Relaxed structures: Pm-3m ScPt3(100) on Cmcm HfSi2(010)

8 cells of ScPt3(100) on 9 of HfSi2(010), with [01-1] along [001]; the film is strained by −2.6% and −2.9% in the plane and +3.0% along its normal. The learned potential PET-MAD placed the film on the substrate, for up to three pairs of terminations. DFT then relaxed up to 6 Å on each side of the interface, with the rest of the substrate held and the rest of the film rigid, and the same atoms of each slab alone.

The interface (36 Hf, 72 Pt, 24 Sc and 72 Si atoms), relaxed in r2SCAN+rVV10:
204
Lattice="10.9147 0 0 0 10.9485 0 0 0 38.4" pbc="T T F"
Si 2.729 0.003 6.819
Si 6.367 0.003 6.819
Si 10.005 0.003 6.819
Si 0.906 1.823 6.81
Si 4.544 1.823 6.81
Si 8.182 1.823 6.81
Si 2.729 3.653 6.819
Si 6.367 3.653 6.819
Si 10.005 3.653 6.819
Si 0.906 5.472 6.81
Si 4.544 5.472 6.81
Si 8.182 5.472 6.81
Si 2.729 7.302 6.819
Si 6.367 7.302 6.819
Si 10.005 7.302 6.819
Si 0.906 9.122 6.81
Si 4.544 9.122 6.81
Si 8.182 9.122 6.81
Hf 2.728 1.823 8.964
Hf 6.366 1.823 8.964
Hf 10.004 1.823 8.964
Hf 2.728 5.472 8.964
Hf 6.366 5.472 8.964
Hf 10.004 5.472 8.964
Hf 2.728 9.121 8.964
Hf 6.366 9.121 8.964
Hf 10.004 9.121 8.964
Si 0.909 3.647 9.624
Si 4.547 3.647 9.624
Si 8.185 3.647 9.624
Si 0.909 7.297 9.624
Si 4.547 7.297 9.624
Si 8.185 7.297 9.624
Si 0.909 10.947 9.624
Si 4.547 10.947 9.624
Si 8.185 10.947 9.624
Si 2.729 0 11.202
Si 6.367 0 11.202
Si 10.005 0 11.202
Si 2.729 3.65 11.202
Si 6.367 3.65 11.202
Si 10.005 3.65 11.202
Si 2.729 7.299 11.202
Si 6.367 7.299 11.202
Si 10.005 7.299 11.202
Hf 0.91 1.825 11.96
Hf 4.548 1.825 11.96
Hf 8.186 1.825 11.96
Hf 0.91 5.474 11.96
Hf 4.548 5.474 11.96
Hf 8.186 5.474 11.96
Hf 0.91 9.124 11.96
Hf 4.548 9.124 11.96
Hf 8.186 9.124 11.96
Si 0.91 0 14.06
Si 4.548 0 14.06
Si 8.186 0 14.06
Si 2.729 1.825 14.062
Si 6.367 1.825 14.062
Si 10.005 1.825 14.062
Si 0.91 3.65 14.06
Si 4.548 3.65 14.06
Si 8.186 3.65 14.06
Si 2.729 5.474 14.062
Si 6.367 5.474 14.062
Si 10.005 5.474 14.062
Si 0.91 7.299 14.06
Si 4.548 7.299 14.06
Si 8.186 7.299 14.06
Si 2.729 9.124 14.062
Si 6.367 9.124 14.062
Si 10.005 9.124 14.062
Hf 6.352 7.299 16.116
Hf 10.02 7.299 16.116
Hf 2.728 0.008 16.171
Hf 6.348 0.05 16.177
Hf 10.026 0.048 16.176
Hf 2.728 3.641 16.171
Hf 6.348 3.599 16.176
Hf 10.025 3.601 16.176
Hf 2.729 7.299 16.175
Si 8.186 5.463 16.768
Si 8.186 9.135 16.769
Si 0.941 5.479 16.903
Si 4.518 5.478 16.902
Si 0.942 9.119 16.904
Si 4.517 9.12 16.903
Si 8.192 1.825 17.14
Si 1.014 1.825 17.279
Si 4.438 1.825 17.276
Si 6.399 5.518 18.288
Si 9.974 5.517 18.288
Si 6.399 9.079 18.288
Si 9.974 9.081 18.288
Si 2.73 5.488 18.568
Si 2.73 9.11 18.571
Si 6.384 1.825 18.737
Si 9.988 1.825 18.763
Hf 8.187 7.299 19
Hf 0.799 3.804 19.18
Hf 4.661 3.802 19.179
Hf 8.185 3.819 19.157
Hf 0.803 7.298 19.16
Hf 4.655 7.298 19.16
Hf 0.799 10.794 19.18
Hf 4.661 10.796 19.18
Hf 8.185 10.778 19.158
Si 2.731 1.825 19.965
Pt 6.724 5.837 20.785
Pt 9.652 5.838 20.784
Pt 6.724 8.761 20.785
Pt 9.652 8.761 20.784
Pt 6.78 0.515 21.275
Pt 9.6 0.515 21.27
Pt 6.78 3.135 21.275
Pt 9.6 3.135 21.271
Pt 1.423 5.899 21.313
Pt 4.04 5.899 21.314
Pt 1.423 8.7 21.311
Pt 4.039 8.701 21.312
Pt 1.391 0.48 21.602
Pt 4.074 0.48 21.603
Pt 1.392 3.172 21.602
Pt 4.074 3.171 21.602
Pt 8.189 7.299 22.994
Sc 8.19 4.609 23.206
Sc 5.508 7.3 23.227
Sc 10.87 7.3 23.226
Sc 8.19 9.99 23.206
Pt 8.19 1.825 23.355
Pt 5.498 4.594 23.368
Pt 10.88 4.594 23.367
Pt 2.731 7.3 23.38
Pt 5.498 10.005 23.368
Pt 10.881 10.005 23.367
Sc 5.495 1.825 23.512
Sc 10.884 1.825 23.51
Sc 2.732 4.595 23.517
Sc 2.732 10.005 23.516
Pt 2.732 1.826 23.623
Pt 6.851 0.426 25.42
Pt 9.528 0.426 25.42
Pt 6.851 3.225 25.42
Pt 9.528 3.224 25.42
Pt 1.333 5.956 25.424
Pt 4.131 5.956 25.424
Pt 6.855 5.957 25.355
Pt 9.524 5.957 25.354
Pt 1.333 8.644 25.424
Pt 4.131 8.643 25.424
Pt 6.854 8.642 25.355
Pt 9.524 8.642 25.354
Pt 1.341 0.431 25.487
Pt 4.124 0.431 25.487
Pt 1.34 3.22 25.487
Pt 4.124 3.22 25.487
Sc 0.004 1.825 27.483
Pt 2.732 1.826 27.469
Sc 5.461 1.825 27.483
Pt 8.189 1.826 27.469
Pt 0.003 4.563 27.469
Sc 2.733 4.562 27.483
Pt 5.46 4.563 27.469
Sc 8.19 4.562 27.483
Sc 0.004 7.299 27.483
Pt 2.732 7.301 27.469
Sc 5.461 7.299 27.483
Pt 8.189 7.301 27.469
Pt 0.003 10.038 27.469
Sc 2.733 10.036 27.483
Pt 5.46 10.038 27.469
Sc 8.19 10.036 27.483
Pt 1.368 0.458 29.524
Pt 4.095 0.458 29.524
Pt 6.825 0.458 29.524
Pt 9.553 0.458 29.524
Pt 1.367 3.195 29.524
Pt 4.097 3.195 29.524
Pt 6.824 3.195 29.524
Pt 9.554 3.195 29.524
Pt 1.368 5.932 29.524
Pt 4.095 5.932 29.524
Pt 6.825 5.932 29.524
Pt 9.553 5.932 29.524
Pt 1.367 8.669 29.524
Pt 4.097 8.67 29.524
Pt 6.824 8.669 29.524
Pt 9.554 8.67 29.524
Pt 2.73 1.828 31.53
Pt 8.188 1.828 31.53
Pt 0.002 4.565 31.53
Pt 5.459 4.565 31.53
Pt 2.73 7.302 31.53
Pt 8.188 7.302 31.53
Pt 0.002 10.039 31.53
Pt 5.459 10.039 31.53
Sc 0.003 1.827 31.687
Sc 5.461 1.827 31.687
Sc 2.732 4.564 31.687
Sc 8.189 4.564 31.687
Sc 0.003 7.302 31.687
Sc 5.461 7.302 31.687
Sc 2.732 10.039 31.687
Sc 8.189 10.039 31.687

The strained slab of Pm-3m ScPt3(100) alone (72 Pt and 24 Sc atoms), relaxed in r2SCAN+rVV10:
96
Lattice="10.9147 0 0 0 10.9485 0 0 0 24" pbc="T T F"
Pt 1.373 0.454 6.838
Pt 4.101 0.454 6.838
Pt 6.83 0.454 6.837
Pt 9.559 0.454 6.838
Pt 1.373 3.191 6.838
Pt 4.101 3.191 6.838
Pt 6.83 3.191 6.838
Pt 9.559 3.191 6.837
Pt 1.373 5.928 6.838
Pt 4.101 5.928 6.838
Pt 6.83 5.928 6.837
Pt 9.559 5.928 6.838
Pt 1.373 8.665 6.838
Pt 4.101 8.665 6.838
Pt 6.83 8.665 6.838
Pt 9.559 8.665 6.837
Sc 0.008 1.823 8.789
Pt 2.737 1.823 8.818
Sc 5.466 1.823 8.789
Pt 8.194 1.823 8.818
Pt 0.008 4.56 8.818
Sc 2.737 4.56 8.789
Pt 5.466 4.56 8.818
Sc 8.194 4.56 8.788
Sc 0.008 7.297 8.789
Pt 2.737 7.297 8.818
Sc 5.466 7.297 8.788
Pt 8.194 7.297 8.818
Pt 0.008 10.034 8.818
Sc 2.737 10.034 8.789
Pt 5.466 10.034 8.818
Sc 8.194 10.034 8.789
Pt 1.373 0.454 10.859
Pt 4.101 0.454 10.859
Pt 6.83 0.454 10.859
Pt 9.559 0.454 10.859
Pt 1.372 3.191 10.859
Pt 4.101 3.191 10.859
Pt 6.83 3.191 10.859
Pt 9.559 3.191 10.859
Pt 1.373 5.928 10.859
Pt 4.101 5.928 10.859
Pt 6.83 5.928 10.859
Pt 9.559 5.928 10.859
Pt 1.372 8.665 10.859
Pt 4.101 8.665 10.859
Pt 6.83 8.665 10.859
Pt 9.559 8.665 10.859
Sc 0.009 1.822 12.91
Pt 2.737 1.823 12.896
Sc 5.466 1.822 12.91
Pt 8.194 1.823 12.896
Pt 0.008 4.561 12.896
Sc 2.737 4.559 12.91
Pt 5.465 4.561 12.896
Sc 8.195 4.559 12.91
Sc 0.009 7.296 12.91
Pt 2.737 7.298 12.896
Sc 5.466 7.296 12.91
Pt 8.194 7.298 12.896
Pt 0.008 10.035 12.896
Sc 2.737 10.033 12.91
Pt 5.465 10.035 12.896
Sc 8.195 10.033 12.91
Pt 1.373 0.455 14.951
Pt 4.1 0.455 14.951
Pt 6.83 0.455 14.951
Pt 9.557 0.455 14.951
Pt 1.371 3.192 14.951
Pt 4.102 3.193 14.951
Pt 6.829 3.192 14.951
Pt 9.559 3.193 14.951
Pt 1.373 5.93 14.951
Pt 4.1 5.929 14.951
Pt 6.83 5.93 14.951
Pt 9.557 5.929 14.951
Pt 1.371 8.666 14.951
Pt 4.102 8.667 14.951
Pt 6.829 8.666 14.951
Pt 9.559 8.667 14.951
Pt 2.735 1.825 16.957
Pt 8.193 1.825 16.957
Pt 0.006 4.562 16.957
Pt 5.464 4.562 16.957
Pt 2.735 7.299 16.957
Pt 8.193 7.299 16.957
Pt 0.006 10.036 16.957
Pt 5.464 10.036 16.957
Sc 0.008 1.825 17.115
Sc 5.465 1.825 17.115
Sc 2.737 4.562 17.115
Sc 8.194 4.562 17.115
Sc 0.008 7.299 17.115
Sc 5.465 7.299 17.115
Sc 2.737 10.036 17.115
Sc 8.194 10.036 17.115

The interface (36 Hf, 72 Pt, 24 Sc and 72 Si atoms), relaxed in r2SCAN+rVV10:
204
Lattice="10.9147 0 0 0 10.9485 0 0 0 38.4" pbc="T T F"
Si 2.727 1.825 6.602
Si 6.366 1.825 6.602
Si 10.004 1.825 6.602
Si 2.727 5.474 6.602
Si 6.366 5.474 6.602
Si 10.004 5.474 6.602
Si 2.727 9.124 6.602
Si 6.366 9.124 6.602
Si 10.004 9.124 6.602
Hf 0.907 0 7.306
Hf 4.545 0 7.306
Hf 8.184 0 7.306
Hf 0.907 3.649 7.306
Hf 4.545 3.649 7.306
Hf 8.184 3.649 7.306
Hf 0.907 7.299 7.306
Hf 4.545 7.299 7.306
Hf 8.184 7.299 7.306
Si 2.725 0.003 9.379
Si 6.363 0.003 9.379
Si 10.002 0.003 9.379
Si 0.908 1.827 9.374
Si 4.546 1.827 9.374
Si 8.185 1.827 9.374
Si 2.725 3.652 9.379
Si 6.363 3.652 9.379
Si 10.002 3.652 9.379
Si 0.908 5.477 9.374
Si 4.546 5.477 9.374
Si 8.185 5.477 9.374
Si 2.725 7.302 9.379
Si 6.363 7.302 9.379
Si 10.002 7.302 9.379
Si 0.908 9.126 9.374
Si 4.546 9.126 9.374
Si 8.185 9.126 9.374
Hf 2.729 1.825 11.489
Hf 6.367 1.825 11.489
Hf 10.005 1.825 11.489
Hf 2.729 5.474 11.489
Hf 6.367 5.474 11.489
Hf 10.005 5.474 11.489
Hf 2.729 9.124 11.489
Hf 6.367 9.124 11.489
Hf 10.005 9.124 11.489
Si 0.91 0 12.247
Si 4.548 0 12.247
Si 8.186 0 12.247
Si 0.91 3.65 12.247
Si 4.548 3.65 12.247
Si 8.186 3.65 12.247
Si 0.91 7.299 12.247
Si 4.548 7.299 12.247
Si 8.186 7.299 12.247
Si 2.729 0 13.8
Si 6.367 0 13.8
Si 10.005 0 13.8
Si 2.729 3.65 13.8
Si 6.367 3.65 13.8
Si 10.005 3.65 13.8
Si 2.729 7.299 13.8
Si 6.367 7.299 13.8
Si 10.005 7.299 13.8
Hf 0.91 1.825 14.558
Hf 4.548 1.825 14.558
Hf 8.186 1.825 14.558
Hf 0.91 5.474 14.558
Hf 4.548 5.474 14.558
Hf 8.186 5.474 14.558
Hf 0.91 9.124 14.558
Hf 4.548 9.124 14.558
Hf 8.186 9.124 14.558
Si 8.163 0.003 16.598
Si 10.003 1.845 16.611
Si 10.008 9.102 16.611
Si 0.933 10.945 16.598
Si 4.548 0 16.69
Si 2.701 1.828 16.691
Si 6.392 1.837 16.71
Si 0.915 3.62 16.682
Si 4.55 3.632 16.724
Si 8.171 3.624 16.7
Si 2.714 5.475 16.73
Si 6.382 5.473 16.731
Si 10.005 5.474 16.702
Si 0.924 7.324 16.699
Si 4.546 7.316 16.724
Si 8.181 7.327 16.681
Si 2.704 9.111 16.71
Si 6.395 9.12 16.691
Hf 10.006 10.947 18.496
Hf 2.644 -0.001 18.735
Hf 6.452 0 18.735
Hf 10.005 3.563 18.741
Hf 10.005 7.384 18.74
Hf 2.695 3.621 18.844
Hf 6.401 7.327 18.844
Hf 6.383 3.639 18.936
Hf 2.712 7.309 18.935
Si 4.548 5.474 19.288
Si 4.515 1.709 19.487
Si 0.794 5.443 19.477
Si 8.302 5.505 19.478
Si 4.581 9.238 19.486
Si 8.47 1.54 20.045
Si 0.649 1.562 19.995
Si 0.627 9.403 20.045
Si 8.447 9.382 19.994
Pt 10.006 5.472 21.197
Pt 4.548 10.946 21.198
Pt 10.006 10.946 21.384
Pt 1.852 -0.001 21.494
Pt 1.898 2.815 21.496
Pt 4.596 2.824 21.5
Pt 10.011 2.77 21.495
Pt 7.191 5.421 21.496
Pt 1.907 5.521 21.494
Pt 4.501 8.117 21.496
Pt 7.2 8.126 21.497
Pt 10.001 8.173 21.495
Pt 7.244 10.943 21.494
Pt 7.248 2.764 21.601
Pt 4.549 5.471 21.616
Pt 1.848 8.178 21.6
Pt 3.198 1.366 23.521
Pt 0.457 4.118 23.521
Pt 8.64 6.824 23.522
Pt 5.898 9.575 23.521
Pt 8.672 1.333 23.59
Sc 0.468 1.377 23.585
Sc 5.899 1.359 23.566
Sc 3.193 4.112 23.64
Pt 5.913 4.102 23.633
Sc 8.646 4.116 23.566
Sc 0.451 6.826 23.565
Pt 3.184 6.839 23.631
Sc 5.904 6.829 23.639
Pt 0.425 9.608 23.59
Sc 3.198 9.582 23.565
Sc 8.629 9.564 23.585
Pt 1.83 0.004 25.613
Pt 1.821 2.736 25.621
Pt 4.549 2.721 25.634
Pt 7.286 2.724 25.622
Pt 10.012 2.744 25.614
Pt 1.807 5.472 25.634
Pt 7.29 5.469 25.634
Pt 10.006 5.471 25.599
Pt 1.811 8.217 25.621
Pt 4.548 8.22 25.634
Pt 7.275 8.206 25.621
Pt 9.999 8.197 25.614
Pt 4.548 10.945 25.601
Pt 7.267 10.937 25.614
Pt 10.006 10.945 25.632
Pt 4.548 5.471 25.659
Sc 0.456 1.364 27.682
Pt 3.184 1.366 27.668
Sc 5.913 1.364 27.682
Pt 8.641 1.366 27.668
Pt 0.455 4.103 27.668
Sc 3.184 4.101 27.682
Pt 5.912 4.103 27.668
Sc 8.642 4.101 27.682
Sc 0.456 6.838 27.682
Pt 3.184 6.84 27.668
Sc 5.913 6.838 27.682
Pt 8.641 6.84 27.668
Pt 0.455 9.577 27.668
Sc 3.184 9.575 27.682
Pt 5.912 9.577 27.668
Sc 8.642 9.575 27.682
Pt 1.818 2.734 29.723
Pt 4.549 2.735 29.723
Pt 7.276 2.734 29.723
Pt 10.006 2.735 29.723
Pt 1.82 5.472 29.723
Pt 4.547 5.471 29.723
Pt 7.277 5.472 29.723
Pt 10.005 5.471 29.723
Pt 1.818 8.209 29.723
Pt 4.549 8.209 29.723
Pt 7.276 8.209 29.723
Pt 10.006 8.209 29.723
Pt 1.82 10.946 29.723
Pt 4.547 10.946 29.723
Pt 7.277 10.946 29.723
Pt 10.005 10.946 29.723
Pt 3.182 1.367 31.73
Pt 8.64 1.367 31.73
Pt 0.454 4.104 31.73
Pt 5.911 4.104 31.73
Pt 3.182 6.841 31.73
Pt 8.64 6.841 31.73
Pt 0.454 9.579 31.73
Pt 5.911 9.579 31.73
Sc 0.455 1.367 31.887
Sc 5.913 1.367 31.887
Sc 3.184 4.104 31.887
Sc 8.641 4.104 31.887
Sc 0.455 6.841 31.887
Sc 5.913 6.841 31.887
Sc 3.184 9.578 31.887
Sc 8.641 9.578 31.887

The interface (36 Hf, 72 Pt, 24 Sc and 72 Si atoms), relaxed in r2SCAN+rVV10:
204
Lattice="10.9147 0 0 0 10.9485 0 0 0 38.4" pbc="T T F"
Hf 2.725 3.647 6.949
Hf 6.363 3.647 6.949
Hf 10.002 3.647 6.949
Hf 2.725 7.297 6.949
Hf 6.363 7.297 6.949
Hf 10.002 7.297 6.949
Hf 2.725 10.946 6.949
Hf 6.363 10.946 6.949
Hf 10.002 10.946 6.949
Si 0.906 1.823 7.155
Si 4.545 1.823 7.155
Si 8.183 1.823 7.155
Si 0.906 5.472 7.155
Si 4.545 5.472 7.155
Si 8.183 5.472 7.155
Si 0.906 9.122 7.155
Si 4.545 9.122 7.155
Si 8.183 9.122 7.155
Si 2.728 1.821 8.942
Si 6.366 1.821 8.942
Si 10.004 1.821 8.942
Si 2.728 5.471 8.942
Si 6.366 5.471 8.942
Si 10.004 5.471 8.942
Si 2.728 9.12 8.942
Si 6.366 9.12 8.942
Si 10.004 9.12 8.942
Hf 0.909 3.647 9.785
Hf 4.547 3.647 9.785
Hf 8.186 3.647 9.785
Hf 0.909 7.296 9.785
Hf 4.547 7.296 9.785
Hf 8.186 7.296 9.785
Hf 0.909 10.946 9.785
Hf 4.547 10.946 9.785
Hf 8.186 10.946 9.785
Si 2.729 0 11.86
Si 6.367 0 11.86
Si 10.005 0 11.86
Si 0.91 1.825 11.858
Si 4.548 1.825 11.858
Si 8.186 1.825 11.858
Si 2.729 3.65 11.86
Si 6.367 3.65 11.86
Si 10.005 3.65 11.86
Si 0.91 5.474 11.858
Si 4.548 5.474 11.858
Si 8.186 5.474 11.858
Si 2.729 7.299 11.86
Si 6.367 7.299 11.86
Si 10.005 7.299 11.86
Si 0.91 9.124 11.858
Si 4.548 9.124 11.858
Si 8.186 9.124 11.858
Hf 2.729 1.825 13.96
Hf 6.367 1.825 13.96
Hf 10.005 1.825 13.96
Hf 2.729 5.474 13.96
Hf 6.367 5.474 13.96
Hf 10.005 5.474 13.96
Hf 2.729 9.124 13.96
Hf 6.367 9.124 13.96
Hf 10.005 9.124 13.96
Si 0.91 0.011 14.657
Si 4.556 0.001 14.666
Si 8.178 0.001 14.666
Si 0.909 3.649 14.668
Si 4.549 3.65 14.677
Si 8.184 3.649 14.677
Si 0.91 7.287 14.657
Si 4.556 7.298 14.666
Si 8.178 7.298 14.666
Si 2.738 0.015 16.224
Si 9.996 0.016 16.224
Si 2.733 3.649 16.242
Si 10.001 3.649 16.242
Si 2.738 7.283 16.224
Si 9.996 7.283 16.223
Si 6.367 0.007 16.256
Si 6.367 3.649 16.251
Si 6.367 7.291 16.256
Hf 0.909 9.123 16.873
Hf 0.909 1.845 17.008
Hf 4.556 1.834 17.046
Hf 8.178 1.834 17.046
Hf 0.909 5.453 17.007
Hf 4.556 5.465 17.046
Hf 8.178 5.464 17.046
Hf 4.574 9.123 17.009
Hf 8.16 9.123 17.008
Si 0.909 7.342 18.92
Si 2.683 9.123 18.924
Si 10.049 9.123 18.923
Si 0.909 10.904 18.921
Si 4.46 7.302 19.05
Si 8.273 7.303 19.05
Si 2.725 1.734 19.055
Si 10.009 1.734 19.054
Si 2.724 5.564 19.054
Si 10.009 5.564 19.054
Si 4.46 10.944 19.051
Si 8.273 10.944 19.05
Si 6.366 1.849 19.175
Si 4.574 3.649 19.172
Si 8.159 3.649 19.172
Si 6.366 5.449 19.175
Si 0.908 3.648 19.565
Si 6.365 9.122 19.58
Pt 2.377 7.644 20.791
Pt 10.353 7.644 20.789
Pt 2.377 10.599 20.792
Pt 10.354 10.599 20.791
Pt 4.96 2.238 21.153
Pt 7.77 2.238 21.154
Pt 4.96 5.056 21.154
Pt 7.77 5.056 21.154
Pt 2.257 2.321 21.254
Pt 10.473 2.321 21.254
Pt 2.257 4.973 21.253
Pt 10.472 4.973 21.253
Pt 5.04 7.766 21.252
Pt 7.689 7.766 21.251
Pt 5.04 10.476 21.252
Pt 7.69 10.476 21.251
Pt 0.907 9.121 22.951
Sc 0.907 0.858 23.201
Pt 3.627 0.901 23.221
Pt 9.102 0.901 23.221
Pt 6.365 3.647 23.225
Sc 0.907 6.436 23.201
Pt 3.627 6.393 23.221
Pt 9.102 6.392 23.221
Sc 3.584 9.121 23.202
Sc 9.146 9.121 23.201
Sc 6.365 0.936 23.303
Pt 0.907 3.647 23.297
Sc 3.66 3.647 23.305
Sc 9.069 3.647 23.305
Sc 6.365 6.358 23.304
Pt 6.365 9.121 23.294
Pt 2.255 7.77 25.243
Pt 10.475 7.77 25.243
Pt 2.255 10.472 25.243
Pt 10.474 10.472 25.243
Pt 2.268 2.258 25.283
Pt 4.999 2.276 25.298
Pt 7.731 2.276 25.298
Pt 10.461 2.258 25.283
Pt 2.268 5.035 25.283
Pt 4.998 5.017 25.298
Pt 7.731 5.017 25.298
Pt 10.461 5.036 25.283
Pt 4.981 7.757 25.282
Pt 7.748 7.757 25.282
Pt 4.981 10.486 25.282
Pt 7.748 10.485 25.282
Sc 0.908 0.909 27.342
Pt 3.636 0.911 27.328
Sc 6.365 0.909 27.342
Pt 9.093 0.911 27.328
Pt 0.907 3.648 27.328
Sc 3.636 3.646 27.342
Pt 6.364 3.648 27.328
Sc 9.094 3.646 27.342
Sc 0.908 6.383 27.342
Pt 3.636 6.385 27.328
Sc 6.365 6.383 27.342
Pt 9.093 6.385 27.328
Pt 0.907 9.122 27.328
Sc 3.636 9.12 27.342
Pt 6.364 9.122 27.328
Sc 9.094 9.12 27.342
Pt 2.27 2.279 29.383
Pt 5.001 2.28 29.383
Pt 7.728 2.279 29.383
Pt 10.458 2.28 29.383
Pt 2.272 5.017 29.383
Pt 4.999 5.016 29.383
Pt 7.729 5.017 29.383
Pt 10.456 5.016 29.383
Pt 2.27 7.753 29.383
Pt 5.001 7.754 29.383
Pt 7.728 7.753 29.383
Pt 10.458 7.754 29.383
Pt 2.272 10.491 29.383
Pt 4.999 10.491 29.383
Pt 7.729 10.491 29.383
Pt 10.456 10.491 29.383
Pt 3.634 0.912 31.389
Pt 9.091 0.912 31.389
Pt 0.905 3.649 31.389
Pt 6.363 3.649 31.389
Pt 3.634 6.386 31.389
Pt 9.091 6.386 31.389
Pt 0.905 9.123 31.389
Pt 6.363 9.123 31.389
Sc 0.907 0.912 31.546
Sc 6.364 0.912 31.546
Sc 3.636 3.649 31.546
Sc 9.093 3.649 31.546
Sc 0.907 6.386 31.546
Sc 6.364 6.386 31.546
Sc 3.636 9.123 31.546
Sc 9.093 9.123 31.546
